Relaxed structures from a DFT study of one Fe atom on free-standing monolayer 1H-TaS2 with two S vacancies, one in each face and as close as they can be

They can include metastable forms and reference structures, such as a clean host or a free molecule. Learned potentials proposed many of the starting structures, and made any amorphous part.

A slab (FeS30Ta16, net moment 2 μB), relaxed in rev-vdW-DF2:
47
Lattice="13.3021 0 0 -6.6511 11.52 0 0 0 17" pbc="T T F"
S 1.65 3.044 6.792
S 4.84 8.569 6.792
S 6.612 0.015 6.933
S 4.993 2.848 6.932
S 0.017 5.76 6.91
S 3.315 5.766 6.886
S 6.681 5.772 6.932
S 9.945 5.786 6.933
S -1.539 8.568 6.88
S 1.671 8.625 6.91
S 10.094 0.025 6.958
S 11.677 2.766 6.958
S 8.345 2.862 6.971
S -5.053 8.857 6.974
S -3.546 11.468 6.974
Ta 8.307 0.906 8.5
Ta 11.809 0.862 8.5
Ta 4.918 0.958 8.5
Ta 1.8 1.473 8.5
Ta -0.055 3.879 8.5
Ta 3.417 3.927 8.5
Ta 6.629 3.853 8.5
Ta 10.02 3.873 8.5
Ta -1.633 6.62 8.5
Ta 4.959 6.597 8.5
Ta 1.672 6.714 8.5
Ta 8.281 6.782 8.5
Ta 6.276 9.224 8.5
Ta -3.029 9.429 8.5
Ta 0.102 9.624 8.5
Ta 3.264 9.627 8.5
Fe -5.087 10.617 8.5
S 10.094 0.025 10.042
S 11.676 2.766 10.042
S 8.345 2.862 10.028
S -5.053 8.857 10.025
S -3.546 11.468 10.025
S 6.612 0.015 10.067
S 4.993 2.848 10.068
S 0.017 5.76 10.09
S 3.315 5.766 10.114
S 6.681 5.772 10.068
S 9.945 5.786 10.067
S -1.539 8.568 10.12
S 1.671 8.625 10.09
S 1.65 3.044 10.208
S 4.84 8.569 10.208

A slab (FeS30Ta16, net moment 2 μB), relaxed in rev-vdW-DF2:
47
Lattice="13.3021 0 0 -6.6511 11.52 0 0 0 17" pbc="T T F"
S -3.189 11.429 6.793
S 3.186 11.432 6.794
S 4.962 2.905 6.926
S 8.335 2.91 6.929
S 3.314 5.721 6.937
S 9.978 5.72 6.939
S -0.001 5.905 6.879
S -1.658 8.656 6.909
S 1.649 8.66 6.904
S 8.236 8.732 6.95
S 0 11.51 6.89
S -1.506 2.718 6.973
S 1.509 2.717 6.973
S 6.648 5.802 6.974
S 5.066 8.74 6.956
Ta 2.175 0.825 8.5
Ta 11.126 0.827 8.499
Ta 5.109 1.004 8.5
Ta 8.198 1.016 8.5
Fe 0 1.81 8.499
Ta 3.287 3.782 8.499
Ta 6.64 3.815 8.5
Ta 10.017 3.777 8.499
Ta 0 4.182 8.498
Ta -1.733 6.795 8.499
Ta 1.726 6.807 8.499
Ta 4.931 6.754 8.499
Ta 8.357 6.762 8.5
Ta -3.321 9.534 8.5
Ta 3.305 9.528 8.5
Ta -0.009 9.61 8.5
Ta 6.651 9.789 8.499
S -1.506 2.717 10.026
S 1.508 2.718 10.026
S 6.648 5.802 10.025
S 5.067 8.74 10.042
S 8.236 8.733 10.049
S 4.961 2.905 10.074
S 8.336 2.91 10.07
S 3.314 5.721 10.061
S 9.979 5.719 10.06
S -0.001 5.903 10.119
S -1.657 8.656 10.09
S 1.649 8.659 10.095
S 0.001 11.509 10.109
S -3.189 11.429 10.207
S 3.186 11.432 10.205

A slab (FeS30Ta16, net moment 2 μB), relaxed in rev-vdW-DF2:
47
Lattice="13.3021 0 0 -6.6511 11.52 0 0 0 17" pbc="T T F"
S 3.313 0.007 6.922
S 6.65 0.018 6.898
S 9.986 0.008 6.921
S 1.657 2.87 6.92
S 11.638 2.869 6.921
S -0.003 5.776 6.912
S 3.335 5.755 6.904
S 9.96 5.753 6.899
S -1.65 8.633 6.91
S 1.647 8.635 6.912
S 8.301 8.648 6.921
S 4.994 8.651 6.92
S 4.97 2.877 6.964
S 8.326 2.874 6.958
S 6.645 5.778 6.965
Fe 13.297 0.005 7.362
Ta 5.051 0.943 8.51
Ta 1.753 1.013 8.487
Ta 8.258 0.954 8.511
Ta 11.543 1.016 8.493
Ta 6.661 3.833 8.514
Ta -0.006 3.874 8.483
Ta 3.338 3.893 8.511
Ta 9.955 3.892 8.511
Ta -1.694 6.708 8.478
Ta 1.684 6.709 8.478
Ta 4.948 6.684 8.511
Ta 8.36 6.676 8.51
Ta 6.65 9.498 8.486
Ta -3.292 9.581 8.483
Ta -0.004 9.634 8.477
Ta 3.293 9.589 8.483
S -0.003 5.785 10.039
S -1.641 8.628 10.041
S 1.64 8.631 10.039
S -1.624 2.873 10.068
S 1.616 2.871 10.063
S 4.96 2.87 10.062
S 8.337 2.868 10.069
S -3.322 5.766 10.101
S 3.315 5.766 10.097
S 6.645 5.79 10.062
S -4.979 8.685 10.062
S 4.973 8.687 10.063
S -3.358 11.489 10.062
S -0.002 11.514 10.102
S 3.351 11.491 10.068

A slab (FeS30Ta16, net moment 2 μB), relaxed in rev-vdW-DF2:
47
Lattice="13.3021 0 0 -6.6511 11.52 0 0 0 17" pbc="T T F"
S -1.638 2.863 6.935
S 1.602 2.863 6.936
S 4.949 2.863 6.942
S 8.325 2.857 6.931
S 3.302 5.759 6.905
S 6.631 5.783 6.937
S 9.967 5.757 6.896
S -4.992 8.676 6.938
S 4.958 8.678 6.938
S -3.373 11.482 6.937
S -0.014 11.507 6.9
S 3.339 11.482 6.936
S -0.018 5.777 6.96
S -1.656 8.619 6.958
S 1.625 8.622 6.964
Ta 5.036 0.932 8.49
Ta 8.246 0.947 8.491
Ta 1.738 1.005 8.512
Ta 11.53 1.008 8.513
Ta 6.656 3.829 8.486
Ta -0.019 3.867 8.518
Ta 3.322 3.885 8.489
Ta 9.94 3.887 8.49
Ta -1.708 6.699 8.523
Ta 1.669 6.697 8.523
Ta 4.936 6.676 8.49
Ta 8.349 6.664 8.489
Ta 6.637 9.488 8.514
Ta -3.306 9.574 8.516
Ta -0.022 9.627 8.523
Ta 3.279 9.579 8.52
Fe 6.635 11.514 9.639
S 4.959 2.87 10.032
S 8.314 2.864 10.045
S 6.632 5.771 10.037
S 3.298 0 10.078
S 6.636 0.011 10.102
S 1.643 2.861 10.08
S 11.624 2.863 10.081
S 3.322 5.747 10.096
S 9.946 5.745 10.104
S -0.019 5.768 10.089
S -1.665 8.623 10.09
S 1.632 8.626 10.088
S 4.981 8.643 10.082
S 8.288 8.639 10.078
S 3.32 11.518 10.083

A slab (S30Ta16), relaxed in rev-vdW-DF2:
46
Lattice="13.3021 0 0 -6.6511 11.52 0 0 0 17" pbc="T T F"
S 3.234 0.031 6.941
S 6.626 0.007 6.946
S 10.035 0.006 6.912
S 1.628 2.808 6.95
S 11.654 2.811 6.912
S 4.947 2.876 6.94
S 0 5.746 6.918
S 3.305 5.761 6.912
S 6.625 5.782 6.94
S 9.949 5.763 6.946
S 1.666 8.632 6.918
S 5.024 8.69 6.95
S 8.232 8.688 6.941
S 8.301 2.877 6.971
S -1.697 8.65 6.965
Ta 1.602 0.937 8.5
Ta 8.34 0.919 8.5
Ta 4.975 0.965 8.5
Ta 11.58 0.984 8.5
Ta -0.035 3.832 8.5
Ta 10.017 3.822 8.5
Ta 3.307 3.88 8.5
Ta 6.612 3.852 8.5
Ta -1.637 6.674 8.5
Ta 1.65 6.716 8.5
Ta 4.935 6.701 8.5
Ta 8.294 6.714 8.5
Ta -3.387 9.625 8.5
Ta 0.043 9.585 8.5
Ta 3.306 9.619 8.5
Ta 6.631 9.648 8.5
S 8.301 2.877 10.028
S -1.697 8.649 10.035
S 3.234 0.031 10.059
S 6.626 0.007 10.054
S 10.034 0.006 10.088
S 1.628 2.808 10.05
S 11.654 2.811 10.088
S 4.947 2.876 10.06
S 0 5.746 10.082
S 3.305 5.761 10.088
S 6.625 5.782 10.06
S 9.949 5.763 10.054
S 1.666 8.632 10.082
S 5.024 8.69 10.05
S 8.232 8.688 10.059
